Relaxed point defects in BaIrGeSn2 (I4mm)

Each is one defect in a periodic cell, named by the atoms that it adds and removes. Nearby atoms may have rearranged, and its site needn't be the most stable one. Unless it was free, the lattice is the bulk crystal's, which may come from another functional.

One Ba vacancy (Ba9Ge10Ir10Sn20), relaxed in r2SCAN:
49
Lattice="-9.5669 4.7834 0 2.3917 -11.9586 -5.4393 -4.7834 0 10.8786" pbc="T T T"
Ir -0.029 -9.534 -3.871
Sn -4.841 -7.176 -2.82
Sn -7.175 -4.855 -2.821
Sn -2.391 -9.567 -2.668
Sn 0.011 -7.159 -2.682
Sn -2.376 -4.795 -2.685
Ge -7.173 -7.174 -0.857
Ge -2.387 -7.169 -0.815
Ge -7.172 -2.384 -0.83
Ge -2.291 -2.272 -0.783
Ba 0.012 -9.587 -0.052
Ba -4.781 -4.779 -0.066
Ba 0.006 -4.779 -0.034
Ba -4.807 0.029 -0.038
Ir -7.186 -7.176 1.547
Ir -2.389 -7.196 1.574
Ir -7.182 -2.4 1.563
Ir -2.424 -2.425 1.572
Ir -7.149 2.357 1.575
Sn -2.327 0.001 2.614
Sn -9.568 2.46 2.625
Sn -4.786 -7.179 2.726
Sn -7.173 -4.794 2.741
Sn -9.567 -2.411 2.744
Sn -4.798 -2.394 2.748
Sn -2.389 -9.604 2.806
Sn -9.589 -7.175 2.793
Sn -2.393 -4.802 2.754
Sn -7.179 -0.017 2.767
Ge -4.689 -9.667 4.643
Ge -4.793 -4.783 4.626
Ge -9.564 -0.002 4.619
Ge -4.79 -0.005 4.619
Ge -9.655 -4.889 4.652
Ba -7.152 -7.196 5.392
Ba -2.395 -7.179 5.397
Ba -7.185 -2.41 5.422
Ba -2.388 -2.377 5.384
Ba -7.182 2.399 5.389
Ir -4.781 -4.764 7.018
Ir -9.535 -4.747 7.012
Ir -9.555 0.007 7.009
Ir -4.783 -0.002 7.004
Sn -9.571 -2.371 8.202
Sn -11.955 0.012 8.173
Sn -7.145 0.005 8.234
Sn -9.566 2.401 8.177
Sn -4.779 -2.356 8.252
Ge -12.073 2.516 10.094
